Relaxed structures from a DFT study of one Sr atom on free-standing graphene with a divacancy whose 4 rim atoms are replaced by O

They can include metastable forms and reference structures, such as a clean host or a free molecule. Learned potentials proposed many of the starting structures, and made any amorphous part.

A slab (C66O4Sr, net moment 0.9 μB), relaxed in r2SCAN+rVV10:
71
Lattice="14.7285 0 0 -7.3642 12.7552 0 0 0 14" pbc="T T F"
O 1.84 0.42 6.153
O -0.558 1.805 6.152
C 1.853 1.816 6.199
C 4.308 1.79 6.231
C 0.644 2.514 6.199
C 3.082 2.506 6.224
C 5.532 2.481 6.247
C 0.626 3.924 6.223
C 3.074 3.911 6.236
C -0.606 4.627 6.23
C 1.847 4.619 6.236
C 4.307 4.611 6.248
C -0.621 6.033 6.246
C 1.837 6.037 6.248
C 9.213 0.343 6.29
C 11.653 0.313 6.322
C 4.279 0.371 6.251
C 6.746 0.356 6.272
C 11.74 1.72 6.285
C 6.766 1.77 6.264
C 9.236 1.758 6.285
C 7.999 2.472 6.274
C 10.477 2.451 6.285
C 12.917 2.5 6.254
C -1.821 3.893 6.251
C 5.533 3.899 6.252
C 7.996 3.884 6.275
C 10.457 3.872 6.278
C 6.761 4.597 6.269
C 9.221 4.587 6.281
C 11.671 4.6 6.271
C -3.068 6.022 6.272
C 4.297 6.02 6.259
C 6.751 6.009 6.282
C 9.212 6.006 6.289
C -1.853 6.746 6.263
C 0.608 6.743 6.252
C 3.062 6.733 6.258
C 5.523 6.716 6.275
C 7.979 6.72 6.3
C 10.427 6.729 6.284
C 3.052 8.142 6.275
C 5.512 8.134 6.29
C 7.964 8.125 6.323
C -4.312 8.151 6.29
C -1.862 8.165 6.274
C 0.598 8.155 6.268
C 4.286 8.842 6.29
C 6.732 8.831 6.321
C -3.099 8.879 6.285
C -0.637 8.868 6.275
C 1.826 8.853 6.281
C 9.18 8.858 6.317
C 4.279 10.247 6.32
C -5.558 10.25 6.322
C -3.119 10.3 6.285
C -0.641 10.281 6.281
C 1.827 10.272 6.299
C -4.383 11.029 6.286
C -1.878 10.994 6.279
C 0.593 10.982 6.288
C 3.052 10.961 6.322
C -4.296 12.439 6.255
C -1.854 12.409 6.271
C 0.612 12.396 6.284
C 3.079 12.381 6.316
C 6.713 10.239 6.356
C 5.508 10.935 6.355
O 7.919 10.94 6.448
O 5.512 12.33 6.446
Sr 0.085 0.152 7.848

A slab (C66O4Sr, net moment 1 μB), relaxed in r2SCAN+rVV10:
71
Lattice="14.7285 0 0 -7.3642 12.7552 0 0 0 14" pbc="T T F"
C 9.214 0.345 6.216
C 11.654 0.315 6.222
O 1.843 0.424 6.229
C 4.281 0.373 6.218
C 6.748 0.358 6.214
C 11.741 1.724 6.218
O -0.557 1.809 6.233
C 1.854 1.82 6.215
C 4.309 1.792 6.212
C 6.767 1.772 6.212
C 9.237 1.759 6.216
C 0.647 2.517 6.216
C 3.083 2.508 6.21
C 5.533 2.482 6.21
C 8 2.474 6.213
C 10.478 2.453 6.218
C 12.918 2.504 6.22
C -1.82 3.895 6.219
C 0.628 3.925 6.211
C 3.075 3.913 6.203
C 5.534 3.901 6.206
C 7.997 3.886 6.211
C 10.458 3.875 6.216
C -0.604 4.629 6.214
C 1.849 4.621 6.204
C 4.308 4.612 6.202
C 6.762 4.599 6.207
C 9.222 4.589 6.213
C 11.672 4.602 6.216
C -3.067 6.024 6.214
C -0.619 6.034 6.211
C 1.838 6.039 6.203
C 4.298 6.021 6.201
C 6.752 6.011 6.207
C 9.213 6.008 6.213
C -1.852 6.748 6.213
C 0.609 6.745 6.208
C 3.063 6.734 6.201
C 5.523 6.717 6.203
C 7.98 6.721 6.211
C 10.428 6.731 6.214
C 3.053 8.143 6.204
C 5.513 8.135 6.206
C 7.966 8.126 6.215
C -4.311 8.153 6.216
C -1.86 8.166 6.214
C 0.599 8.157 6.209
C 4.286 8.843 6.206
C 6.733 8.831 6.213
C -3.097 8.881 6.216
C -0.636 8.87 6.213
C 1.827 8.855 6.209
C 9.181 8.86 6.219
C 4.279 10.248 6.214
C 6.714 10.239 6.22
C -5.557 10.252 6.22
C -3.117 10.302 6.218
C -0.639 10.282 6.214
C 1.828 10.273 6.213
C 5.507 10.936 6.221
O 7.918 10.946 6.236
C -4.38 11.031 6.217
C -1.876 10.996 6.216
C 0.594 10.984 6.214
C 3.052 10.963 6.217
O 5.518 12.332 6.24
C -4.293 12.441 6.219
C -1.853 12.411 6.215
C 0.613 12.398 6.215
C 3.08 12.383 6.221
Sr 0.003 0.003 7.799

A slab (C66O4Sr), relaxed in r2SCAN+rVV10:
71
Lattice="14.7285 0 0 -7.3642 12.7552 0 0 0 14" pbc="T T F"
O 5.34 12.51 6.021
O -0.586 1.895 6.289
C 11.679 0.338 6.485
C 12.898 2.55 6.494
C 11.703 1.784 6.597
C 0.629 2.53 6.58
C -1.829 3.932 6.618
C 0.628 3.942 6.644
C -0.597 4.652 6.644
C 11.662 4.625 6.749
C 1.818 1.802 6.758
C 3.056 2.494 6.826
C 10.461 2.486 6.763
C 3.063 3.907 6.813
C 10.448 3.899 6.792
C 1.849 4.631 6.772
C -3.066 6.039 6.84
C -0.607 6.054 6.778
C 9.243 0.348 6.945
O 1.816 0.404 6.886
C 4.28 1.783 6.894
C 6.755 1.766 6.924
C 9.233 1.767 6.852
C 5.515 2.471 6.897
C 7.991 2.466 6.882
C 5.521 3.887 6.891
C 7.986 3.883 6.886
C 4.297 4.599 6.881
C 6.753 4.585 6.918
C 9.211 4.598 6.875
C 1.844 6.045 6.861
C 9.213 6.006 6.949
C 10.432 6.736 6.942
C -1.843 6.761 6.854
C 0.621 6.758 6.872
C 3.12 12.394 6.935
C 4.256 0.358 6.969
C 6.749 0.352 6.985
C 4.293 6.008 6.956
C 6.75 5.994 6.997
C 3.073 6.734 6.964
C 5.521 6.698 7.046
C 7.981 6.7 7.042
C -4.299 8.151 7.042
C -1.846 8.172 6.961
C 0.62 8.169 6.987
C -3.088 8.881 7.037
C -0.615 8.876 6.996
C -0.615 10.289 7.031
C -1.868 10.995 7.04
C 0.628 10.991 7.045
C -4.326 12.434 7.022
C -1.858 12.405 7.013
C 0.63 12.406 7.016
C 3.072 8.143 7.086
C 1.852 8.864 7.084
C -3.115 10.301 7.082
C 1.876 10.286 7.111
C 5.515 8.097 7.205
C 7.974 8.092 7.19
C 9.195 8.839 7.202
C -4.389 11.018 7.16
C 3.123 10.978 7.181
C 4.3 8.832 7.251
C 6.751 8.767 7.303
C -5.562 10.224 7.347
C 4.334 10.234 7.456
C 6.69 10.121 7.63
O 7.977 10.822 7.73
C 5.562 10.844 7.867
Sr 14.123 0.187 7.979

A slab (C66O4Sr), relaxed in r2SCAN+rVV10:
71
Lattice="14.7285 0 0 -7.3642 12.7552 0 0 0 14" pbc="T T F"
O 12.287 0.069 5.87
Sr 7.083 12.318 6.332
C 11.556 0.432 6.848
C 11.685 1.789 7.348
C 3.076 12.404 7.338
O -0.599 1.819 7.372
C 12.893 2.513 7.439
O 1.849 0.393 7.533
C 9.224 0.35 7.548
C 3.119 10.987 7.522
C 1.831 1.789 7.611
C 9.22 1.77 7.6
C 0.625 2.492 7.557
C 10.452 2.48 7.589
C -1.824 3.894 7.62
C 0.625 3.906 7.639
C 1.879 10.284 7.63
C 0.629 10.983 7.641
C 0.624 12.398 7.645
C 6.751 0.347 7.697
C 4.274 0.351 7.699
C 4.291 1.778 7.695
C 6.755 1.763 7.713
C 3.063 2.485 7.687
C 5.52 2.469 7.734
C 7.988 2.467 7.706
C 3.067 3.897 7.732
C 10.449 3.886 7.723
C -0.596 4.618 7.662
C 1.849 4.61 7.715
C 11.669 4.599 7.711
C -0.601 6.027 7.723
C 0.627 6.741 7.741
C 0.63 8.159 7.736
C -0.605 8.863 7.731
C 1.863 8.864 7.723
C -0.608 10.276 7.701
C 4.366 10.286 7.735
C -1.855 10.983 7.728
C -4.3 12.422 7.704
C -1.847 12.394 7.718
C 5.524 3.886 7.79
C 7.986 3.881 7.794
C 4.301 4.596 7.791
C 6.756 4.585 7.84
C 9.215 4.589 7.813
C -3.056 6.016 7.779
C 1.849 6.03 7.752
C 4.299 6.009 7.833
C -1.834 6.738 7.759
C 3.079 6.733 7.795
C -1.835 8.155 7.77
C 3.085 8.151 7.78
C -3.074 8.866 7.807
C 4.316 8.864 7.833
C -3.097 10.287 7.781
C -4.363 11.006 7.807
C 6.754 5.996 7.912
C 9.221 5.997 7.881
C 5.526 6.704 7.904
C 7.989 6.697 7.946
C 10.443 6.719 7.85
C -4.285 8.137 7.865
C 5.525 8.12 7.932
C 9.208 8.835 7.948
C -5.544 10.225 7.945
C 5.618 10.977 7.874
C 7.986 8.095 8.002
C 6.763 8.787 8.011
C 6.712 10.184 8.03
O 7.979 10.883 8.13
